Relaxed structures: Fm-3m Pb(110) on Fddd SrN6(011)

3 cells of Pb(110) on 1 of SrN6(011), with [1-1-2] along [100]; the film is strained by +0.4% and −4.7% in the plane and +3.2% along its normal. The learned potential PET-MAD placed the film on the substrate, for up to three pairs of terminations. DFT then relaxed up to 6 Å on each side of the interface, with the rest of the substrate held and the rest of the film rigid, and the same atoms of each slab alone.

The interface (N60Pb21Sr10), relaxed in r2SCAN+rVV10:
91
Lattice="6.1049 0 0 0 8.1949 0 0 0 46.08" pbc="T T F"
N 0.572 3.419 6.819
N 0.952 7.518 6.832
N 1.555 2.915 7.17
N 6.076 7.008 7.18
N 2.568 2.421 7.538
N 5.063 6.509 7.543
Sr 4.594 3.967 8.309
Sr 3.034 8.065 8.307
N 5.193 1.387 8.797
N 2.432 5.483 8.792
N 6.103 0.883 9.326
N 1.526 4.977 9.326
N 0.909 0.357 9.842
N 0.618 4.448 9.844
N 3.942 3.553 10.857
N 3.687 7.644 10.854
N 3.053 3.008 11.385
N 4.577 7.102 11.384
N 2.164 2.49 11.942
N 5.467 6.588 11.942
Sr 0 4.051 12.407
Sr 1.526 8.148 12.407
N 5.467 1.514 12.873
N 2.164 5.611 12.873
N 4.579 0.981 13.431
N 3.053 5.079 13.431
N 3.69 0.425 13.966
N 3.941 4.522 13.966
N 0.638 3.595 14.946
N 0.889 7.692 14.946
N 1.526 3.038 15.481
N 0 7.136 15.481
N 2.415 2.506 16.04
N 5.216 6.604 16.04
Sr 4.579 4.066 16.505
Sr 3.053 8.164 16.505
N 5.216 1.529 16.97
N 2.415 5.627 16.97
N 0 0.997 17.529
N 1.526 5.094 17.529
N 0.889 0.44 18.063
N 0.638 4.538 18.063
N 3.941 3.611 19.044
N 3.69 7.708 19.044
N 3.053 3.054 19.578
N 4.579 7.151 19.578
N 2.164 2.522 20.137
N 5.467 6.619 20.137
Sr 0 4.082 20.602
Sr 1.526 8.179 20.602
N 5.457 1.544 21.061
N 2.172 5.64 21.058
N 4.578 1.014 21.623
N 3.063 5.138 21.632
N 3.697 0.459 22.162
N 3.956 4.615 22.182
N 0.606 3.629 23.15
N 0.909 7.72 23.138
N 1.538 3.12 23.648
N 0.01 7.212 23.692
N 2.467 2.627 24.161
N 5.219 6.722 24.265
Sr 3.049 0.055 24.688
Sr 4.592 4.166 24.731
N 5.012 1.651 25.458
N 2.58 5.753 25.472
N 6.048 1.163 25.751
N 1.596 5.182 25.803
N 0.948 0.663 26.057
N 0.647 4.602 26.142
Pb 3.326 2.719 28.67
Pb 5.331 5.483 28.736
Pb 1.296 8.131 28.82
Pb 0.263 2.722 30.219
Pb 2.322 5.414 30.336
Pb 4.329 8.193 30.334
Pb 3.336 2.724 32.011
Pb 1.301 0 32.117
Pb 5.384 5.438 32.055
Pb 0.296 2.72 33.919
Pb 2.331 5.452 33.919
Pb 4.366 8.183 33.919
Pb 3.353 2.726 35.7
Pb 5.388 5.457 35.7
Pb 1.318 8.189 35.7
Pb 0.297 2.721 37.561
Pb 2.332 5.453 37.561
Pb 4.367 8.184 37.561
Pb 3.353 2.726 39.124
Pb 5.388 5.457 39.124
Pb 1.318 8.189 39.124

The strained slab of Fm-3m Pb(110) alone (Pb21), relaxed in r2SCAN+rVV10:
21
Lattice="6.1049 0 0 0 8.1949 0 0 0 24" pbc="T T F"
Pb 3.365 2.697 6.848
Pb 5.4 5.428 6.848
Pb 1.33 8.161 6.847
Pb 0.312 2.696 8.397
Pb 2.346 5.428 8.394
Pb 4.382 8.159 8.393
Pb 3.366 2.697 10.139
Pb 5.4 5.43 10.139
Pb 1.332 8.16 10.138
Pb 0.313 2.696 12.016
Pb 2.348 5.427 12.016
Pb 4.383 8.159 12.016
Pb 3.37 2.701 13.797
Pb 5.405 5.433 13.797
Pb 1.335 8.165 13.797
Pb 0.314 2.697 15.658
Pb 2.349 5.428 15.658
Pb 4.384 8.16 15.658
Pb 3.37 2.701 17.221
Pb 5.405 5.433 17.221
Pb 1.335 8.165 17.221
